Relaxed structures: Fm-3m NiSi2(111) on Pnma TiSi(001)

2 cells of NiSi2(111) on 1 of TiSi(001), with [10-1] along [010]; the film is strained by −1.3% and −4.6% in the plane and +2.5% along its normal. The learned potential PET-MAD placed the film on the substrate, for up to three pairs of terminations. DFT then relaxed up to 6 Å on each side of the interface, with the rest of the substrate held and the rest of the film rigid, and the same atoms of each slab alone.

The interface (8 Ni, 26 Si and 10 Ti atoms), relaxed in r2SCAN+rVV10:
44
Lattice="3.6269 0 0 0 6.4998 0 0 0 38.4" pbc="T T F"
Si 2.719 0.216 7.32
Ti 0.904 1.908 7.418
Si 2.718 3.554 8.245
Ti 0.905 5.382 8.48
Ti 2.719 1.163 9.768
Si 0.906 2.981 9.802
Ti 2.72 4.403 10.927
Si 0.906 6.213 10.879
Ti 0.907 2.107 12.215
Si 2.72 0.286 12.298
Si 2.72 3.536 13.348
Ti 0.907 5.343 13.409
Ti 2.72 1.145 14.702
Si 0.907 2.974 14.781
Si 0.907 6.21 15.812
Ti 2.72 4.364 15.966
Ti 0.907 2.104 17.158
Si 2.72 0.308 17.299
Ti 0.907 5.367 18.31
Si 2.721 3.263 18.535
Si 0.907 1.58 19.794
Si 2.721 4.953 20.183
Ni 2.721 2.697 20.898
Ni 0.907 5.992 20.971
Si 2.721 0.613 21.719
Si 0.907 3.802 21.714
Si 2.721 2.706 23.208
Si 0.907 5.989 23.231
Ni 2.721 0.578 24.103
Ni 0.907 3.825 24.067
Si 0.907 1.686 24.895
Si 2.721 4.935 24.89
Si 2.721 0.581 26.412
Si 0.907 3.831 26.412
Ni 0.906 1.689 27.22
Ni 2.72 4.939 27.22
Si 2.721 2.796 28.068
Si 0.908 6.046 28.068
Si 0.906 1.682 29.591
Si 2.72 4.932 29.591
Ni 2.719 2.792 30.366
Ni 0.906 6.042 30.366
Si 2.72 0.654 31.173
Si 0.907 3.904 31.173

The strained slab of Fm-3m NiSi2(111) alone (8 Ni and 16 Si atoms), relaxed in r2SCAN+rVV10:
24
Lattice="3.6269 0 0 0 6.4998 0 0 0 25.6" pbc="T T F"
Si 0.908 1.599 7.322
Si 2.722 4.848 7.322
Ni 2.722 2.707 8.099
Ni 0.908 5.957 8.099
Si 2.722 0.565 8.848
Si 0.908 3.815 8.848
Si 2.722 2.712 10.383
Si 0.909 5.962 10.383
Ni 2.722 0.569 11.22
Ni 0.909 3.819 11.22
Si 0.909 1.677 12.035
Si 2.722 4.927 12.035
Si 2.723 0.574 13.553
Si 0.909 3.824 13.553
Ni 0.908 1.682 14.362
Ni 2.721 4.931 14.362
Si 2.723 2.789 15.21
Si 0.91 6.039 15.21
Si 0.908 1.675 16.733
Si 2.722 4.925 16.733
Ni 2.721 2.785 17.508
Ni 0.908 6.035 17.508
Si 2.722 0.647 18.315
Si 0.909 3.897 18.315
